Relaxed structures from a DFT study of H at the Σ13 (320)[001] symmetric tilt grain boundary in fcc Cu

They can include metastable forms and reference structures, such as a clean host or a free molecule. Learned potentials proposed many of the starting structures, and made any amorphous part.

A bicrystal and its third vector (Cu150H), relaxed in r2SCAN:
151
Lattice="5.3635 6.4461 -0.0002 -5.3635 6.4461 -0.0002 0 -0.0007 25.3812" pbc="T T T"
Cu -1.786 2.525 0.001
Cu 1.788 2.526 0.001
Cu -3.575 6.298 0
Cu 0 6.298 0.001
Cu 3.575 6.298 0.001
Cu -0.001 8.971 0
Cu -1.787 4.948 1.138
Cu 1.788 4.948 1.138
Cu -0.001 11.394 1.137
Cu 0 1.029 1.28
Cu -1.788 7.475 1.279
Cu 1.788 7.474 1.28
Cu -0.001 3.45 1.76
Cu -1.787 9.896 1.76
Cu 1.788 9.895 1.755
Cu -3.575 5.971 2.461
Cu 0 5.971 2.463
Cu 3.576 5.971 2.463
Cu -3.576 8.463 2.738
Cu 0.001 8.462 2.738
Cu 3.574 8.462 2.738
Cu -1.788 4.441 3.452
Cu 1.788 4.44 3.452
Cu 0.001 10.887 3.452
Cu 0 0.521 3.837
Cu -1.787 6.968 3.837
Cu 1.788 6.966 3.84
Cu -0.001 2.969 4.313
Cu -1.786 9.416 4.312
Cu 1.788 9.415 4.31
Cu 0.001 5.45 4.904
Cu 3.576 5.45 4.904
Cu -3.575 5.451 4.904
Cu -3.576 7.942 5.292
Cu 0 7.94 5.294
Cu 3.575 7.94 5.294
Cu -1.79 3.951 5.881
Cu 1.788 3.95 5.881
Cu 0.002 10.397 5.881
Cu -1.788 6.437 6.34
Cu 1.788 6.436 6.344
Cu 0 12.884 6.339
Cu -0.002 2.476 6.802
Cu -1.787 8.922 6.802
Cu 1.788 8.92 6.8
Cu -3.575 4.933 7.387
Cu -0.003 4.932 7.384
Cu 3.578 4.932 7.384
Cu -3.577 7.426 7.776
Cu 0 7.422 7.781
Cu 3.574 7.423 7.78
Cu -1.792 3.456 8.368
Cu 1.788 3.457 8.369
Cu 0.005 9.902 8.369
Cu -1.792 5.907 8.843
Cu 1.787 5.901 8.845
Cu 0.004 12.353 8.842
Cu -0.003 1.985 9.234
Cu -1.785 8.431 9.234
Cu 1.788 8.432 9.235
Cu -3.576 4.411 9.946
Cu -0.011 4.412 9.925
Cu 3.587 4.412 9.925
Cu -3.576 6.9 10.225
Cu 0.002 6.895 10.224
Cu 3.573 6.895 10.224
Cu -1.787 2.975 10.928
Cu 1.788 2.972 10.899
Cu -0.001 9.421 10.929
Cu -1.785 5.397 11.408
Cu 1.788 5.406 11.394
Cu -0.002 11.843 11.408
Cu -0.001 1.472 11.549
Cu -1.787 7.918 11.549
Cu 1.787 7.924 11.553
Cu -0.053 3.894 12.691
H 1.788 4.097 12.687
Cu -3.575 6.575 12.689
Cu -0.007 6.599 12.692
Cu 3.583 6.599 12.692
Cu -1.735 10.339 12.691
Cu 1.788 10.342 12.691
Cu 0.001 1.471 13.832
Cu -1.788 7.918 13.832
Cu 1.789 7.923 13.832
Cu -1.786 5.396 13.973
Cu 1.788 5.405 13.988
Cu -0.001 11.841 13.973
Cu -1.784 2.974 14.455
Cu 1.788 2.971 14.484
Cu -0.001 9.42 14.454
Cu -3.575 6.897 15.155
Cu 0.001 6.894 15.158
Cu 3.575 6.894 15.159
Cu -3.575 4.408 15.437
Cu -0.011 4.411 15.458
Cu 3.587 4.411 15.458
Cu -0.002 1.983 16.148
Cu -1.785 8.429 16.147
Cu 1.788 8.43 16.149
Cu -1.792 5.905 16.54
Cu 1.789 5.9 16.536
Cu 0.005 12.351 16.539
Cu -1.791 3.454 17.015
Cu 1.788 3.456 17.014
Cu 0.004 9.9 17.014
Cu -3.575 7.423 17.606
Cu 0 7.421 17.601
Cu 3.576 7.421 17.601
Cu -3.576 4.93 17.996
Cu -0.003 4.93 17.999
Cu 3.579 4.93 17.998
Cu 0 2.474 18.581
Cu -1.787 8.92 18.58
Cu 1.788 8.918 18.583
Cu -1.787 6.435 19.042
Cu 1.788 6.433 19.037
Cu 0 12.88 19.042
Cu -1.789 3.947 19.502
Cu 1.788 3.948 19.501
Cu 0.002 10.393 19.502
Cu -3.575 7.938 20.09
Cu 0.001 7.937 20.088
Cu 3.576 7.937 20.088
Cu -3.575 5.447 20.478
Cu 0 5.447 20.479
Cu 3.575 5.446 20.478
Cu 0 2.965 21.07
Cu -1.787 9.412 21.07
Cu 1.788 9.412 21.073
Cu 0 0.518 21.546
Cu -1.787 6.964 21.546
Cu 1.788 6.962 21.542
Cu -1.787 4.438 21.931
Cu 1.788 4.436 21.931
Cu 0 10.884 21.93
Cu -3.575 8.459 22.644
Cu 0.002 8.459 22.644
Cu 3.575 8.459 22.644
Cu -3.576 5.967 22.92
Cu 0.001 5.968 22.92
Cu 3.575 5.968 22.92
Cu -0.001 3.447 23.623
Cu -1.787 9.894 23.623
Cu 1.788 9.894 23.627
Cu 0 1.027 24.103
Cu -1.788 7.472 24.102
Cu 1.788 7.472 24.103
Cu -1.787 4.946 24.245
Cu 1.788 4.946 24.246
Cu 0 11.392 24.245

A bicrystal and its third vector (Cu50H), relaxed in r2SCAN:
51
Lattice="3.5757 0 0 1.7878 6.4461 -0.0002 0 -0.0007 25.4655" pbc="T T T"
Cu 1.788 2.507 0.001
Cu 3.576 6.279 0
Cu 1.788 4.928 1.138
Cu 3.576 1.009 1.281
Cu 3.576 3.433 1.762
Cu 3.576 5.956 2.465
Cu 1.788 2.002 2.744
Cu 1.787 4.431 3.457
Cu 3.575 0.512 3.845
Cu 3.575 2.963 4.321
Cu 3.575 5.448 4.911
Cu 1.787 1.495 5.304
Cu 1.787 3.954 5.89
Cu 1.787 6.443 6.354
Cu 3.575 2.483 6.818
Cu 3.575 4.946 7.393
Cu 1.787 0.991 7.799
Cu 1.787 3.475 8.379
Cu 1.787 5.926 8.862
Cu 3.575 2.008 9.259
Cu 3.575 4.442 9.932
Cu 1.787 0.473 10.256
Cu 1.787 2.999 10.915
Cu 1.787 5.44 11.426
Cu 3.575 1.505 11.585
Cu 1.788 0.216 12.733
Cu 3.576 3.908 12.734
H 1.788 4.133 12.729
Cu 3.576 1.504 13.883
Cu 1.788 5.438 14.04
Cu 1.788 2.996 14.553
Cu 1.788 0.471 15.211
Cu 3.576 4.439 15.534
Cu 3.577 2.005 16.208
Cu 1.789 5.923 16.605
Cu 1.789 3.472 17.089
Cu 1.789 0.988 17.668
Cu 3.577 4.943 18.074
Cu 3.577 2.481 18.65
Cu 1.789 6.441 19.112
Cu 1.789 3.951 19.577
Cu 1.789 1.492 20.163
Cu 3.577 5.446 20.556
Cu 3.577 2.961 21.146
Cu 3.577 0.51 21.622
Cu 1.789 4.429 22.01
Cu 1.789 2.001 22.723
Cu 3.577 5.954 23.001
Cu 3.577 3.431 23.705
Cu 3.576 1.008 24.185
Cu 1.789 4.927 24.328
